Relaxed structures from a DFT study of the gas-phase abstraction TiCl3 + H → TiCl2 + HCl

They can include metastable forms and fragments. Learned potentials proposed many of the starting structures.

A free molecule (3 Cl and 1 Ti atoms, doublet), relaxed in ωB97X-D3(BJ):
4
pbc="F F F"
Ti 0 0 0
Cl 0.683 1.393 1.546
Cl -2.092 0.022 -0.648
Cl 1.41 -1.416 -0.897

The products' complex (3 Cl, 1 H and 1 Ti atoms, triplet), relaxed in ωB97X-D3(BJ):
5
pbc="F F F"
Ti -0.438 -0.287 -0.63
Cl -1.451 0.43 1.338
Cl 1.734 0.368 0.577
Cl -0.607 -1.144 -2.712
H 0.763 0.633 1.426

The products' complex (3 Cl, 1 H and 1 Ti atoms, triplet), relaxed in ωB97X-D3(BJ):
5
pbc="F F F"
Ti 0.809 0.18 0.213
Cl 0.995 2.394 -0.2
Cl -1.192 -0.635 -1.136
Cl 1.54 -1.57 1.442
H -2.151 -0.368 -0.318
